Relaxed structures from a DFT study of N on O's site in amorphous InGaZnO4 (cooled at 3 K/ps)

They can include metastable forms and reference structures, such as a clean host or a free molecule. Learned potentials proposed many of the starting structures, and made any amorphous part.

A periodic cell (Ga24In24NO95Zn24, charge +1), relaxed in r2SCAN:
168
Lattice="12.899 0 0 0 12.899 0 0 0 12.899" pbc="T T T"
O 11.228 3.4 0
O 5.152 3.822 0.226
O 7.834 4.562 0.185
O 5.404 6.582 0.198
O 1.777 2.911 0.255
O 2.249 7.742 0.519
O 10.979 8.623 0.538
O 8.035 8.049 0.599
O 0.208 5.274 0.75
O 8.622 10.965 0.789
Ga 9.662 7.349 0.899
Ga 6.254 5.113 1.004
Zn 2.097 0.921 1.069
O 6.904 1.728 1.144
Ga 5.208 1.099 1.206
Zn 3.489 3.541 1.189
In 4.369 8.355 1.156
O 3.308 10.264 1.187
In 8.425 0.211 1.338
In 9.75 4.269 1.321
Zn 1.472 9.593 1.264
In 12.863 3.303 1.427
Zn 10.338 10.211 1.456
O 5.295 12.156 1.551
Ga 11.572 0.212 1.724
In 1.695 6.213 1.827
Zn 7.556 9.503 1.926
O 3.704 1.768 2.016
O 0.211 1.263 2.055
O 10.14 1.282 2.13
Ga 3.772 11.507 2.432
O 9.774 6.346 2.468
O 2.821 4.655 2.588
O 5.798 9.03 2.617
O 11.27 11.494 2.55
O 2.252 12.504 2.73
O 11.423 4.008 2.808
O 6.158 5.449 2.785
O 3.349 7.355 2.838
O 8.621 3.684 2.949
O 9.243 9.476 3.036
O 1.178 9.494 3.132
O 8.082 12.274 3.218
Zn 11.643 5.89 3.333
O 0.552 6.719 3.49
Ga 1.122 0.752 3.674
Zn 10.164 2.446 3.722
O 5.656 1.455 3.799
In 8.011 5.518 3.786
In 4.27 5.695 3.792
Zn 7.206 2.57 3.857
Zn 6.334 12.531 4.027
O 1.957 2.301 4.061
Ga 2.019 8.064 4.083
O 4.649 11.293 4.085
In 9.736 11.342 4.092
Ga 3.884 1.989 4.173
Zn 9.974 8.159 4.181
Ga 5.095 9.4 4.265
In 0.177 10.46 4.646
O 12.8 12.618 4.558
Zn 1.934 4.103 4.81
O 4.052 3.726 4.91
O 8.71 1.955 5.027
O 11.187 6.859 5.029
O 8.436 7.088 5.029
O 3.474 8.902 4.964
O 11.055 9.906 5.091
O 11.521 2.189 5.172
O 7.212 4.134 5.203
O 2.389 6.065 5.321
O 6.379 9.249 5.541
Zn 3.355 11.824 5.514
O 5.225 6.286 5.556
O 3.507 0.817 5.687
O 0.943 8.543 5.717
O 7.173 12.278 5.798
Ga 11.831 0.535 5.923
In 0.215 6.604 5.894
O 10.159 12.558 5.878
Zn 5.562 4.221 6.034
O 0.352 4.48 5.98
Zn 6.733 7.424 6.048
O 1.584 11.126 6.137
Ga 8.518 0.546 6.18
Ga 11.666 3.622 6.249
Zn 9.744 6.548 6.413
Zn 8.437 3.405 6.496
O 10.094 4.61 6.46
In 2.616 9.31 6.873
In 6.316 10.795 6.908
In 3.625 5.978 7.007
Zn 10.944 9.561 6.952
O 4.19 10.837 7.001
O 1.104 1.82 7.307
Ga 2.954 1.289 7.389
N 0.044 0.767 7.518
O 7.894 1.577 7.605
O 5.203 4.749 7.836
O 7.495 6.894 7.754
O 10.249 7.955 7.798
O 12.839 6.399 8.015
O 3.453 7.752 7.982
O 4.498 2.064 8.1
O 11.756 3.402 8.139
O 11.79 10.814 8.068
In 0.847 11.776 8.112
O 7.785 10.137 8.232
O 2.705 4.508 8.277
O 8.338 4.105 8.443
Zn 6.136 1.048 8.504
In 0.673 4.463 8.453
Zn 10.256 4.64 8.545
O 5.798 12.061 8.711
O 2.191 10.29 8.809
O 2.803 12.896 8.757
Zn 11.814 1.551 8.931
In 8.49 8.251 8.927
Ga 3.994 11.288 8.867
Ga 4.208 3.603 9.109
In 6.7 5.482 9.111
Zn 11.673 7.321 9.232
Ga 8.504 2.455 9.3
O 5.088 9.713 9.38
O 9.961 1.344 9.614
Ga 4.183 8.145 9.626
Ga 6.73 10.567 9.736
Ga 11.29 10.775 9.842
O 10.671 5.682 10.1
O 7.11 1.573 10.189
O 5.317 6.88 10.284
O 0.103 11.569 10.327
O 3.047 2.725 10.434
O 5.608 4.069 10.362
O 11.376 8.967 10.353
O 0.467 4.283 10.543
O 7.953 6.459 10.57
O 9.788 11.427 10.587
Zn 8.443 0.019 10.66
O 12.48 1.575 10.745
O 7.808 9.152 10.666
O 2.745 8.38 10.769
In 3.267 0.715 10.88
In 1.892 10.322 10.943
O 3.665 11.481 10.852
O 8.965 3.447 11.01
O 6.992 11.613 11.241
Ga 9.098 5.259 11.28
O 0.11 7.12 11.44
Ga 1.921 3.729 11.485
Ga 0.064 0.046 11.614
Zn 4.703 5.322 11.595
In 10.571 1.812 11.685
O 2.762 5.399 11.735
Ga 1.951 7.051 11.731
In 12.034 5.243 11.81
In 6.699 7.777 11.841
Zn 8.645 10.473 11.864
Ga 12.149 8.673 12.014
In 7.02 2.653 12.07
O 1.778 0.069 12.257
O 4.837 0.723 12.268
O 8.766 1.019 12.333
In 5.197 11.404 12.407
O 5.47 9.348 12.547
O 0.554 9.886 12.493
O 10.156 5.9 12.706
O 11.567 0.045 12.799

A periodic cell (Ga24In24NO95Zn24, charge +1), relaxed in HSE06:
168
Lattice="12.899 0 0 0 12.899 0 0 0 12.899" pbc="T T T"
O 11.22 3.41 0.006
O 5.157 3.823 0.231
O 7.84 4.535 0.23
O 5.428 6.58 0.208
O 1.762 2.931 0.271
O 2.272 7.724 0.524
O 10.977 8.627 0.529
O 8.05 8.077 0.566
O 0.199 5.28 0.782
O 8.631 10.978 0.776
Ga 9.66 7.355 0.885
Ga 6.253 5.101 1.016
Zn 2.095 0.933 1.068
Ga 5.194 1.076 1.13
O 6.897 1.679 1.103
Zn 3.496 3.53 1.203
In 4.386 8.35 1.168
O 3.319 10.234 1.227
In 8.436 0.203 1.341
In 9.749 4.284 1.332
Zn 1.488 9.589 1.26
In 12.848 3.304 1.421
Zn 10.336 10.217 1.453
O 5.28 12.144 1.507
Ga 11.572 0.225 1.727
In 1.709 6.208 1.83
Zn 7.566 9.508 1.919
O 3.725 1.749 1.985
O 0.206 1.277 2.067
O 10.135 1.275 2.144
Ga 3.781 11.516 2.423
O 9.77 6.359 2.455
O 11.261 11.509 2.544
O 2.842 4.67 2.587
O 5.81 9.023 2.62
O 2.257 12.503 2.722
O 11.419 4.011 2.797
O 6.157 5.452 2.795
O 3.355 7.359 2.844
O 8.63 3.698 2.963
O 9.248 9.489 3.037
O 1.141 9.494 3.127
O 8.092 12.273 3.217
Zn 11.66 5.894 3.313
O 0.575 6.721 3.484
Ga 1.134 0.748 3.668
Zn 10.164 2.449 3.733
O 5.667 1.47 3.825
In 8.001 5.518 3.788
In 4.265 5.704 3.799
Zn 7.214 2.586 3.895
Zn 6.347 12.548 4.034
O 1.989 2.281 4.06
Ga 2.019 8.088 4.063
O 4.662 11.303 4.07
In 9.747 11.351 4.081
Ga 3.904 1.983 4.199
Zn 9.967 8.155 4.168
Ga 5.099 9.414 4.256
In 0.177 10.459 4.65
O 12.813 12.619 4.558
Zn 1.952 4.091 4.818
O 4.059 3.726 4.908
O 3.468 8.937 4.941
O 11.21 6.867 5.008
O 8.446 7.072 5.034
O 8.713 1.962 5.056
O 11.062 9.923 5.091
O 11.513 2.189 5.199
O 7.231 4.152 5.225
O 2.405 6.056 5.334
O 5.218 6.29 5.549
O 6.365 9.259 5.546
Zn 3.359 11.811 5.506
O 3.526 0.801 5.699
O 0.96 8.534 5.707
O 7.173 12.282 5.81
Ga 11.832 0.527 5.918
In 0.239 6.603 5.868
O 10.153 12.56 5.865
Zn 5.566 4.241 6.024
O 0.357 4.496 5.95
Zn 6.73 7.429 6.042
O 1.58 11.113 6.13
Ga 8.517 0.545 6.193
Ga 11.703 3.621 6.266
Zn 9.791 6.54 6.384
Zn 8.455 3.414 6.512
O 10.128 4.608 6.492
In 2.622 9.305 6.858
In 6.303 10.808 6.902
In 3.629 5.982 7.011
Zn 10.918 9.576 6.951
O 4.186 10.83 7.003
O 1.103 1.747 7.252
Ga 2.952 1.258 7.392
N 0.05 0.744 7.505
O 7.895 1.562 7.628
O 5.183 4.745 7.826
O 7.418 6.905 7.778
O 10.208 7.964 7.794
O 12.823 6.431 7.993
O 3.46 7.757 7.968
O 4.471 2.055 8.123
O 11.817 3.421 8.15
O 11.778 10.804 8.08
In 0.829 11.756 8.095
O 7.756 10.144 8.223
O 2.687 4.544 8.301
Zn 6.128 1.052 8.534
O 8.346 4.1 8.459
In 0.671 4.548 8.504
Zn 10.273 4.614 8.556
O 5.777 12.059 8.714
O 2.167 10.281 8.785
O 2.792 12.877 8.762
Zn 11.849 1.565 8.933
In 8.438 8.257 8.893
Ga 3.979 11.278 8.866
Ga 4.178 3.605 9.108
In 6.67 5.475 9.118
Zn 11.638 7.337 9.216
Ga 8.505 2.449 9.306
O 5.068 9.714 9.386
O 9.983 1.377 9.621
Ga 4.174 8.14 9.62
Ga 6.709 10.566 9.727
Ga 11.288 10.772 9.851
O 10.686 5.681 10.102
O 7.124 1.584 10.219
O 5.566 4.087 10.338
O 5.306 6.891 10.296
O 0.096 11.565 10.331
O 3.016 2.712 10.433
O 11.398 8.97 10.36
O 0.459 4.302 10.574
O 7.931 6.435 10.575
O 7.787 9.136 10.64
O 9.782 11.417 10.586
Zn 8.448 0.017 10.687
O 2.716 8.359 10.739
O 12.488 1.571 10.752
O 3.624 11.456 10.848
In 3.237 0.701 10.863
In 1.871 10.293 10.906
O 8.97 3.461 11.023
O 6.981 11.599 11.233
Ga 9.121 5.273 11.252
Ga 1.918 3.725 11.495
O 0.114 7.114 11.473
Ga 0.066 0.041 11.615
Zn 4.702 5.317 11.611
In 10.594 1.823 11.681
O 2.757 5.393 11.742
Ga 1.956 7.046 11.74
In 12.037 5.257 11.841
In 6.69 7.774 11.833
Zn 8.625 10.454 11.852
Ga 12.158 8.67 12.019
In 7.114 2.656 12.101
O 4.803 0.671 12.224
O 1.77 0.093 12.255
O 8.805 1.029 12.345
In 5.174 11.382 12.378
O 5.456 9.337 12.543
O 0.573 9.87 12.48
O 10.148 5.901 12.7
O 11.58 0.062 12.806

A periodic cell (Ga24In24NO95Zn24, net moment 1 μB), relaxed in r2SCAN:
168
Lattice="12.899 0 0 0 12.899 0 0 0 12.899" pbc="T T T"
O 11.219 3.413 0.026
O 5.197 3.821 0.225
O 7.837 4.628 0.235
O 5.424 6.616 0.209
O 1.773 2.873 0.28
O 2.244 7.779 0.52
O 8.043 8.14 0.519
O 10.989 8.592 0.514
O 0.224 5.255 0.779
O 8.652 10.966 0.751
Ga 9.622 7.367 0.893
Zn 2.068 0.893 1.05
Ga 6.239 5.141 1.042
O 6.897 1.704 1.115
O 3.296 10.279 1.149
Ga 5.205 1.076 1.25
Zn 3.531 3.502 1.151
In 4.372 8.364 1.153
Zn 1.459 9.611 1.201
In 8.401 0.182 1.337
In 12.866 3.283 1.437
In 9.752 4.358 1.362
Zn 10.361 10.187 1.393
O 5.29 12.131 1.572
Ga 11.553 0.175 1.727
In 1.752 6.194 1.799
Zn 7.553 9.548 1.893
O 3.666 1.737 2.007
O 0.178 1.244 2.054
O 10.105 1.196 2.175
Ga 3.731 11.504 2.42
O 2.924 4.67 2.481
O 9.604 6.368 2.456
O 11.272 11.439 2.527
O 5.798 9.069 2.592
O 2.203 12.489 2.719
O 11.392 3.964 2.792
O 6.095 5.446 2.823
O 8.602 3.667 2.945
O 3.371 7.362 2.851
O 9.265 9.376 2.961
O 1.17 9.572 3.078
O 8.004 12.122 3.171
O 0.715 6.748 3.521
Ga 1.075 0.739 3.675
O 5.635 1.435 3.674
Zn 10.1 2.424 3.709
Zn 11.971 5.558 3.684
Zn 7.157 2.581 3.842
In 7.958 5.509 3.778
In 4.168 5.636 3.87
Zn 9.995 7.961 4.009
Ga 1.994 8.154 3.992
In 9.686 11.211 4.026
Zn 6.274 12.5 3.96
Ga 3.866 1.984 4.12
O 1.937 2.26 4.088
O 4.585 11.284 4.078
Ga 5.075 9.4 4.241
O 12.716 12.618 4.534
In 0.151 10.486 4.61
O 4.094 3.671 4.9
O 3.462 8.877 4.941
O 8.631 1.921 4.996
O 11.259 6.859 5.013
O 11.076 9.882 5.044
O 8.448 7.048 5.052
O 11.393 2.116 5.205
O 7.214 4.125 5.215
O 0.005 4.552 5.35
Zn 1.907 3.778 5.382
O 6.371 9.251 5.508
Zn 3.359 11.921 5.536
O 5.192 6.28 5.585
O 3.587 0.89 5.723
O 2.359 5.777 5.659
O 0.954 8.552 5.702
Ga 11.58 0.413 5.842
O 6.953 12.371 5.801
O 9.942 12.43 5.78
Zn 5.557 4.213 6.037
In 0.339 6.576 5.958
Zn 6.725 7.417 6.024
Ga 8.385 0.526 6.137
O 1.585 11.168 6.075
Ga 11.656 3.586 6.227
Zn 9.817 6.501 6.356
Zn 8.424 3.382 6.513
O 10.081 4.562 6.5
In 2.616 9.35 6.829
Zn 11.01 9.421 6.867
In 6.289 10.786 6.89
O 4.177 10.869 6.98
O 1.803 2.862 7.2
In 3.716 6.009 7.189
Ga 3.077 1.542 7.389
N 12.384 0.431 7.537
O 7.919 1.592 7.61
O 7.411 6.984 7.78
O 10.284 7.865 7.791
O 5.294 4.711 7.855
O 0.001 6.209 8.019
O 3.529 7.872 7.958
O 11.856 10.625 8.035
In 0.844 11.813 8.037
O 11.902 3.386 8.087
O 7.788 10.187 8.2
O 4.604 2.125 8.261
Zn 6.184 1.056 8.536
O 8.379 4.132 8.478
Zn 10.354 4.596 8.534
O 2.716 0.13 8.646
In 0.931 4.328 8.552
O 5.783 12.088 8.7
O 2.192 10.356 8.765
Ga 3.974 11.352 8.828
Zn 11.728 1.56 8.921
O 2.914 4.946 8.871
In 8.521 8.297 8.884
In 6.755 5.519 9.121
Ga 4.294 3.679 9.241
Zn 11.721 7.217 9.209
Ga 8.477 2.5 9.347
O 5.082 9.771 9.382
Ga 4.197 8.199 9.633
O 9.914 1.382 9.666
Ga 6.728 10.607 9.714
Ga 11.297 10.708 9.782
O 10.711 5.621 10.113
O 7.107 1.595 10.233
O 5.318 6.919 10.293
O 11.369 8.896 10.317
O 0.077 11.564 10.281
O 5.71 4.138 10.449
O 3.093 2.755 10.515
O 9.809 11.4 10.534
O 0.498 4.237 10.607
O 7.999 6.501 10.568
O 7.799 9.181 10.616
Zn 8.466 0.032 10.674
O 12.444 1.564 10.717
O 2.724 8.403 10.741
O 3.629 11.531 10.784
In 3.227 0.738 10.868
In 1.861 10.35 10.89
O 8.938 3.473 11.066
O 6.993 11.634 11.234
Ga 9.122 5.284 11.282
O 0.133 7.09 11.426
Ga 0.022 0.029 11.578
Ga 1.965 3.763 11.559
Zn 4.713 5.386 11.615
In 10.566 1.83 11.721
Ga 1.971 7.069 11.731
In 12.055 5.222 11.839
In 6.7 7.81 11.81
Zn 8.654 10.472 11.828
O 2.783 5.422 11.912
Ga 12.141 8.635 11.98
In 7.014 2.728 12.097
O 1.735 0.047 12.229
O 4.754 0.682 12.314
O 8.786 1.001 12.35
O 0.527 9.88 12.437
In 5.168 11.421 12.387
O 5.433 9.366 12.508
O 10.177 5.931 12.704
O 11.558 0.042 12.799

A periodic cell (Ga24In24NO95Zn24, net moment 1 μB), relaxed in HSE06:
168
Lattice="12.899 0 0 0 12.899 0 0 0 12.899" pbc="T T T"
O 11.212 3.422 0.021
O 5.218 3.816 0.218
O 5.445 6.615 0.215
O 1.769 2.889 0.283
O 7.848 4.606 0.265
O 2.269 7.757 0.524
O 8.053 8.165 0.486
O 10.983 8.598 0.505
O 8.656 10.976 0.743
O 0.238 5.25 0.78
Ga 9.616 7.371 0.868
Zn 2.07 0.911 1.045
Ga 6.246 5.134 1.043
O 6.889 1.664 1.083
Zn 3.543 3.493 1.149
Ga 5.194 1.054 1.176
In 4.386 8.359 1.169
Zn 1.472 9.597 1.208
O 3.302 10.245 1.2
In 8.412 0.178 1.336
In 12.854 3.285 1.416
In 9.754 4.37 1.37
Zn 10.356 10.192 1.399
O 5.273 12.121 1.527
Ga 11.553 0.189 1.728
In 1.763 6.188 1.801
Zn 7.564 9.55 1.89
O 3.694 1.727 1.982
O 0.175 1.261 2.058
O 10.102 1.198 2.178
O 9.573 6.385 2.438
Ga 3.741 11.513 2.416
O 2.963 4.693 2.459
O 11.258 11.46 2.523
O 5.809 9.065 2.598
O 2.212 12.496 2.707
O 11.396 3.978 2.771
O 6.104 5.444 2.821
O 3.378 7.364 2.864
O 8.613 3.677 2.956
O 9.27 9.391 2.973
O 1.129 9.555 3.083
O 8.02 12.133 3.17
O 0.739 6.735 3.518
Ga 1.089 0.744 3.661
O 5.641 1.448 3.716
Zn 10.096 2.424 3.713
Zn 12.002 5.55 3.69
In 7.95 5.501 3.778
Zn 7.161 2.593 3.876
In 4.181 5.639 3.86
Zn 9.97 7.928 3.975
Ga 1.992 8.159 3.988
In 9.698 11.223 4.024
Zn 6.292 12.519 3.971
Ga 3.881 1.986 4.14
O 1.961 2.253 4.083
O 4.599 11.301 4.069
Ga 5.075 9.416 4.235
O 12.742 12.625 4.537
In 0.159 10.488 4.618
O 4.094 3.683 4.896
O 3.452 8.916 4.921
O 8.634 1.933 5.025
O 11.27 6.868 4.999
O 8.442 7.029 5.049
O 11.093 9.926 5.058
O 11.392 2.125 5.213
O 7.217 4.138 5.231
Zn 1.912 3.771 5.395
O 0.001 4.554 5.351
O 6.349 9.255 5.519
Zn 3.364 11.918 5.538
O 5.172 6.285 5.579
O 3.574 0.889 5.736
O 2.346 5.767 5.691
O 0.971 8.535 5.705
Ga 11.591 0.419 5.827
O 6.979 12.359 5.809
O 9.95 12.448 5.769
Zn 5.55 4.235 6.035
In 0.346 6.572 5.963
Zn 6.715 7.416 6.021
O 1.582 11.156 6.078
Ga 8.393 0.531 6.153
Ga 11.658 3.593 6.233
Zn 9.838 6.507 6.337
Zn 8.426 3.391 6.529
O 10.091 4.571 6.518
In 2.624 9.345 6.819
Zn 10.993 9.446 6.874
In 6.277 10.795 6.884
O 4.174 10.865 6.984
O 1.801 2.864 7.214
In 3.707 6.01 7.195
Ga 3.07 1.542 7.4
N 12.388 0.42 7.53
O 7.916 1.581 7.629
O 7.373 6.984 7.792
O 10.255 7.882 7.791
O 5.28 4.723 7.854
O 12.885 6.204 8.012
O 3.531 7.872 7.95
In 0.834 11.796 8.028
O 11.912 3.385 8.085
O 11.854 10.627 8.053
O 7.761 10.185 8.19
O 4.595 2.126 8.268
O 8.38 4.126 8.492
Zn 10.361 4.582 8.545
O 2.708 0.124 8.648
Zn 6.176 1.057 8.564
In 0.928 4.335 8.557
O 2.179 10.351 8.749
O 5.766 12.085 8.702
Ga 3.961 11.347 8.829
Zn 11.73 1.563 8.924
O 2.903 4.942 8.864
In 8.483 8.302 8.855
In 6.741 5.513 9.128
Ga 4.281 3.681 9.24
Zn 11.703 7.222 9.201
Ga 8.472 2.494 9.358
O 5.063 9.774 9.391
Ga 4.188 8.197 9.629
O 9.914 1.393 9.676
Ga 6.712 10.601 9.705
Ga 11.304 10.701 9.797
O 10.717 5.62 10.119
O 7.11 1.603 10.258
O 5.312 6.932 10.299
O 11.4 8.894 10.325
O 0.079 11.558 10.293
O 5.691 4.15 10.432
O 3.08 2.743 10.512
O 9.809 11.383 10.538
O 0.496 4.24 10.61
O 7.98 6.479 10.578
O 7.782 9.165 10.592
Zn 8.476 0.028 10.695
O 12.436 1.556 10.72
O 2.703 8.387 10.722
O 3.595 11.515 10.782
In 3.205 0.727 10.853
In 1.847 10.325 10.865
O 8.936 3.479 11.074
O 6.988 11.619 11.223
Ga 9.136 5.287 11.268
O 0.138 7.081 11.457
Ga 0.024 0.028 11.58
Ga 1.965 3.761 11.554
Zn 4.718 5.388 11.621
In 10.575 1.834 11.721
Ga 1.976 7.062 11.738
In 12.062 5.224 11.847
In 6.69 7.812 11.803
Zn 8.64 10.453 11.819
O 2.785 5.415 11.896
Ga 12.153 8.628 11.989
In 7.056 2.733 12.115
O 1.731 0.076 12.224
O 4.738 0.646 12.267
O 8.812 1.006 12.36
O 0.551 9.859 12.433
In 5.159 11.404 12.356
O 5.42 9.359 12.509
O 10.176 5.927 12.702
O 11.571 0.056 12.805

A periodic cell (Ga24In24NO95Zn24, charge -1), relaxed in r2SCAN:
168
Lattice="12.899 0 0 0 12.899 0 0 0 12.899" pbc="T T T"
O 11.216 3.437 0.015
O 5.197 3.841 0.216
O 7.837 4.642 0.235
O 5.43 6.636 0.204
O 1.777 2.9 0.275
O 2.26 7.802 0.499
O 8.043 8.169 0.512
O 10.997 8.601 0.537
O 8.655 10.987 0.733
O 0.226 5.277 0.769
Ga 9.616 7.386 0.894
Zn 2.064 0.915 1.043
Ga 6.239 5.158 1.037
O 6.895 1.72 1.089
Zn 3.533 3.523 1.147
In 4.377 8.386 1.149
Ga 5.2 1.097 1.205
Zn 1.466 9.63 1.183
O 3.3 10.297 1.158
In 8.406 0.205 1.317
In 12.865 3.304 1.424
In 9.751 4.373 1.359
Zn 10.352 10.204 1.392
O 5.284 12.155 1.539
Ga 11.556 0.199 1.73
In 1.756 6.219 1.78
Zn 7.556 9.583 1.892
O 0.183 1.27 2.044
O 3.673 1.754 1.987
O 10.102 1.217 2.168
Ga 3.737 11.537 2.413
O 2.929 4.7 2.469
O 9.591 6.386 2.453
O 11.27 11.455 2.514
O 5.802 9.095 2.587
O 2.208 12.517 2.718
O 11.395 3.988 2.778
O 6.098 5.473 2.817
O 3.369 7.388 2.84
O 8.601 3.685 2.945
O 9.257 9.409 2.964
O 1.15 9.576 3.052
O 8.004 12.136 3.146
O 0.715 6.76 3.503
Ga 1.069 0.763 3.68
O 5.633 1.458 3.677
Zn 10.095 2.426 3.719
Zn 11.98 5.566 3.688
Zn 7.148 2.609 3.845
In 7.961 5.532 3.775
In 4.167 5.668 3.864
Zn 10.002 8.004 4.02
Ga 1.984 8.174 3.985
In 9.699 11.257 4.032
Zn 6.292 12.535 3.964
Ga 3.869 2.005 4.12
O 1.943 2.285 4.073
O 4.598 11.322 4.068
Ga 5.072 9.435 4.233
O 12.688 12.641 4.485
In 0.14 10.525 4.568
O 4.11 3.702 4.873
O 3.458 8.912 4.921
O 8.608 1.929 4.985
O 11.262 6.874 5.007
O 11.073 9.875 5.016
O 8.452 7.07 5.055
O 11.369 2.128 5.193
O 7.215 4.154 5.218
Zn 1.923 3.813 5.367
O 0.014 4.568 5.352
O 6.367 9.279 5.501
Zn 3.345 11.958 5.518
O 2.371 5.823 5.633
O 5.192 6.309 5.577
O 3.584 0.924 5.728
O 0.951 8.564 5.682
O 6.987 12.383 5.793
O 9.982 12.459 5.774
Ga 11.665 0.446 5.922
Zn 5.553 4.24 6.037
In 0.34 6.594 5.958
Zn 6.723 7.444 6.018
O 1.589 11.175 6.013
Ga 8.427 0.535 6.141
Ga 11.685 3.567 6.237
Zn 9.822 6.488 6.344
Zn 8.44 3.393 6.496
O 10.095 4.558 6.481
In 2.6 9.394 6.81
Zn 11.033 9.39 6.833
In 6.281 10.817 6.881
O 4.173 10.91 6.964
O 1.936 3.015 7.206
In 3.705 6.045 7.187
Ga 3.068 1.578 7.398
N 12.627 0.609 7.455
O 7.934 1.612 7.602
O 5.287 4.757 7.847
O 7.381 7.026 7.785
O 10.27 7.849 7.78
O 3.537 7.921 7.931
O 0.029 6.268 8.026
In 0.763 11.852 7.98
O 11.927 3.445 8.097
O 11.893 10.497 8.059
O 4.627 2.183 8.229
O 7.783 10.211 8.188
Zn 6.182 1.093 8.525
O 8.386 4.16 8.469
Zn 10.372 4.602 8.527
In 0.947 4.373 8.556
O 2.792 0.182 8.684
O 2.162 10.43 8.723
O 5.789 12.121 8.689
Ga 3.958 11.407 8.811
Zn 11.802 1.505 8.876
O 2.928 5.034 8.917
In 8.522 8.326 8.871
In 6.759 5.541 9.114
Ga 4.287 3.72 9.227
Zn 11.713 7.249 9.203
Ga 8.5 2.517 9.325
O 5.072 9.81 9.365
O 9.943 1.415 9.645
Ga 4.198 8.232 9.613
Ga 6.722 10.637 9.7
Ga 11.286 10.698 9.77
O 10.714 5.642 10.109
O 7.122 1.621 10.217
O 5.312 6.953 10.289
O 0.042 11.561 10.303
O 5.713 4.167 10.44
O 11.311 8.89 10.35
O 3.098 2.79 10.505
O 9.794 11.414 10.504
O 0.507 4.269 10.609
O 7.998 6.523 10.566
O 7.787 9.204 10.602
Zn 8.478 0.058 10.653
O 12.455 1.581 10.717
O 2.704 8.427 10.699
In 3.212 0.759 10.842
In 1.831 10.372 10.844
O 3.611 11.533 10.784
O 8.938 3.5 11.056
O 6.989 11.66 11.224
Ga 9.133 5.31 11.265
O 0.134 7.113 11.425
Ga 0.013 0.04 11.576
Ga 1.974 3.792 11.555
Zn 4.712 5.413 11.604
In 10.579 1.856 11.69
Ga 1.975 7.096 11.71
In 12.054 5.245 11.833
In 6.7 7.833 11.803
Zn 8.648 10.497 11.809
O 2.787 5.45 11.924
Ga 12.132 8.648 11.989
In 7.025 2.754 12.077
O 1.731 0.073 12.222
O 4.751 0.706 12.277
O 8.798 1.026 12.333
O 0.53 9.884 12.426
In 5.151 11.438 12.361
O 5.428 9.384 12.498
O 10.174 5.953 12.701
O 11.553 0.059 12.802
